Relaxed structures: Fm-3m Al(110) on Pnnm RuSb2(110)

8 cells of Al(110) on 3 of RuSb2(110), with [1-12] along [1-11]; the film is strained by −1.4% and −2.4% in the plane and +2.1% along its normal. The learned potential PET-MAD placed the film on the substrate, for up to three pairs of terminations. DFT then relaxed up to 6 Å on each side of the interface, with the rest of the substrate held and the rest of the film rigid, and the same atoms of each slab alone.

The interface (Al72Ru30Sb60), relaxed in r2SCAN+rVV10:
162
Lattice="3.2012 8.9645 0 -9.6037 0 0 0 0 48" pbc="T T F"
Sb -6.402 3.891 6.868
Sb -3.2 3.891 6.868
Sb 0.001 3.891 6.868
Sb -4.799 8.887 7.812
Sb -1.598 8.887 7.812
Sb 1.603 8.887 7.812
Ru -8.003 2.451 8.497
Ru -4.802 2.451 8.497
Ru -1.601 2.451 8.497
Ru -6.402 6.933 8.584
Ru -3.201 6.933 8.584
Ru 0 6.933 8.584
Sb -4.798 4.994 9.394
Sb -1.597 4.994 9.394
Sb 1.604 4.994 9.394
Sb -6.401 1.89 10.558
Sb -3.199 1.89 10.558
Sb 0.002 1.89 10.558
Sb -6.402 8.002 10.956
Sb -3.201 8.002 10.956
Sb 0 8.002 10.956
Sb -4.802 4.89 12.224
Sb -1.601 4.89 12.224
Sb 1.601 4.89 12.224
Ru -6.403 2.922 13.01
Ru -3.201 2.922 13.01
Ru 0 2.922 13.01
Ru -4.802 7.405 13.01
Ru -1.601 7.405 13.01
Ru 1.601 7.405 13.01
Sb -8.003 0.955 13.795
Sb -4.802 0.955 13.795
Sb -1.601 0.955 13.795
Sb -6.402 6.853 15.055
Sb -3.201 6.853 15.055
Sb 0 6.853 15.055
Sb -6.403 3.994 15.416
Sb -3.201 3.994 15.416
Sb 0 3.994 15.416
Sb -8.003 0.928 16.676
Sb -4.802 0.928 16.676
Sb -1.601 0.928 16.676
Ru -8.003 3.442 17.462
Ru -4.802 3.442 17.462
Ru -1.601 3.442 17.462
Ru -6.403 7.925 17.462
Ru -3.201 7.925 17.462
Ru 0 7.925 17.462
Sb -4.802 5.957 18.247
Sb -1.601 5.957 18.247
Sb 1.601 5.957 18.247
Sb -6.403 2.891 19.507
Sb -3.201 2.891 19.507
Sb 0 2.891 19.507
Sb -6.403 0.032 19.868
Sb -3.201 0.032 19.868
Sb 0 0.032 19.868
Sb -4.802 5.93 21.128
Sb -1.601 5.93 21.128
Sb 1.601 5.93 21.128
Ru -6.403 3.962 21.913
Ru -3.201 3.962 21.913
Ru 0 3.962 21.913
Ru -4.802 8.445 21.913
Ru -1.601 8.445 21.913
Ru 1.601 8.445 21.913
Sb -8.003 1.994 22.699
Sb -4.802 1.994 22.699
Sb -1.601 1.994 22.699
Sb -3.208 7.862 23.949
Sb -0.003 7.867 23.947
Sb -6.408 7.907 23.997
Sb -6.406 5.034 24.326
Sb -3.185 5.004 24.344
Sb 0.011 5.013 24.338
Sb -8.041 1.944 25.544
Sb -4.822 1.971 25.5
Sb -1.603 1.97 25.591
Ru -7.971 4.429 26.347
Ru -4.834 4.429 26.346
Ru -6.438 0.003 26.382
Ru -3.258 0.031 26.357
Ru -1.574 4.474 26.394
Ru 3.19 8.956 26.57
Sb -4.796 6.936 27.132
Sb 1.523 6.909 27.187
Sb -1.599 6.989 27.216
Al -4.891 0.946 28.152
Al -1.916 0.671 28.307
Al -7.769 0.996 28.338
Sb -6.358 3.607 28.413
Sb 0.033 3.588 28.364
Sb -3.198 4.145 28.434
Al -6.319 8.18 29.413
Al 0.578 6.123 29.701
Al -4.477 6.193 29.837
Al -1.411 7.828 29.809
Al -2.226 2.37 30.255
Al -4.563 1.3 30.757
Al -8.566 1.626 30.998
Al 1.005 8.602 31.005
Al -5.435 3.835 31.116
Al -3.74 8.447 31.106
Al -0.368 3.921 31.231
Al -6.899 6.122 31.23
Al -2.146 5.905 31.342
Al -6.137 8.387 32.538
Al -3.014 3.723 32.616
Al -7.725 3.842 32.633
Al -4.544 6.065 32.621
Al 0.306 6.139 32.625
Al -6.255 1.61 32.697
Al -1.306 1.632 32.699
Al -1.363 8.316 32.651
Al -8.58 1.595 34.115
Al -3.773 1.582 34.089
Al -5.344 3.844 34.098
Al -0.558 3.856 34.106
Al -6.953 6.119 34.077
Al -2.164 6.061 34.115
Al -3.756 8.296 34.084
Al 1.055 8.35 34.074
Al -6.156 1.596 35.583
Al -1.354 1.596 35.583
Al -7.757 3.837 35.583
Al -2.955 3.837 35.583
Al -4.556 6.079 35.583
Al 0.246 6.079 35.583
Al -6.156 8.32 35.583
Al -1.354 8.32 35.583
Al -8.557 1.594 37.042
Al -3.755 1.594 37.042
Al -5.356 3.835 37.042
Al -0.554 3.835 37.042
Al -6.956 6.076 37.042
Al -2.154 6.076 37.042
Al -3.755 8.317 37.042
Al 1.047 8.317 37.042
Al -6.152 1.593 38.446
Al -1.351 1.593 38.446
Al -7.753 3.834 38.446
Al -2.951 3.834 38.446
Al -4.552 6.075 38.446
Al 0.25 6.075 38.446
Al -6.152 8.316 38.446
Al -1.35 8.316 38.446
Al -8.552 1.591 39.921
Al -3.751 1.591 39.921
Al -5.351 3.832 39.921
Al -0.549 3.832 39.921
Al -6.952 6.073 39.921
Al -2.15 6.073 39.921
Al -3.751 8.314 39.921
Al 1.051 8.314 39.921
Al -6.147 1.59 41.291
Al -1.346 1.59 41.291
Al -7.748 3.831 41.291
Al -2.946 3.831 41.291
Al -4.547 6.072 41.291
Al 0.255 6.072 41.291
Al -6.148 8.313 41.291
Al -1.346 8.313 41.291

The strained slab of Fm-3m Al(110) alone (Al72), relaxed in r2SCAN+rVV10:
72
Lattice="3.2012 8.9645 0 -9.6037 0 0 0 0 25.6" pbc="T T F"
Al -6.196 1.573 7.014
Al -1.394 1.573 7.013
Al -7.797 3.814 7.014
Al -2.994 3.814 7.014
Al -4.595 6.055 7.013
Al 0.206 6.055 7.014
Al -6.196 8.296 7.013
Al -1.394 8.296 7.014
Al -8.597 1.573 8.385
Al -3.795 1.573 8.385
Al -5.396 3.814 8.385
Al -0.594 3.814 8.385
Al -6.996 6.055 8.385
Al -2.195 6.055 8.385
Al -3.795 8.296 8.385
Al 1.007 8.296 8.385
Al -6.197 1.573 9.877
Al -1.395 1.573 9.877
Al -7.797 3.815 9.877
Al -2.996 3.814 9.877
Al -4.596 6.056 9.877
Al 0.206 6.056 9.877
Al -6.197 8.297 9.877
Al -1.395 8.297 9.877
Al -8.599 1.574 11.304
Al -3.797 1.574 11.304
Al -5.397 3.816 11.304
Al -0.596 3.816 11.304
Al -6.998 6.057 11.304
Al -2.196 6.057 11.304
Al -3.797 8.298 11.304
Al 1.005 8.298 11.304
Al -6.199 1.576 12.797
Al -1.397 1.576 12.797
Al -7.8 3.817 12.797
Al -2.998 3.817 12.797
Al -4.598 6.058 12.797
Al 0.204 6.058 12.797
Al -6.199 8.299 12.797
Al -1.397 8.299 12.797
Al -8.6 1.573 14.255
Al -3.798 1.573 14.255
Al -5.398 3.814 14.255
Al -0.596 3.814 14.255
Al -6.999 6.055 14.255
Al -2.197 6.055 14.255
Al -3.798 8.296 14.255
Al 1.004 8.296 14.255
Al -6.195 1.573 15.66
Al -1.393 1.573 15.66
Al -7.796 3.814 15.66
Al -2.994 3.814 15.66
Al -4.594 6.055 15.66
Al 0.207 6.055 15.66
Al -6.195 8.296 15.66
Al -1.393 8.296 15.66
Al -8.595 1.57 17.135
Al -3.793 1.57 17.135
Al -5.394 3.811 17.135
Al -0.592 3.811 17.135
Al -6.995 6.053 17.135
Al -2.193 6.053 17.135
Al -3.793 8.294 17.135
Al 1.009 8.294 17.135
Al -6.19 1.569 18.505
Al -1.388 1.569 18.505
Al -7.791 3.81 18.505
Al -2.989 3.81 18.505
Al -4.59 6.051 18.505
Al 0.212 6.051 18.505
Al -6.19 8.293 18.505
Al -1.388 8.293 18.505
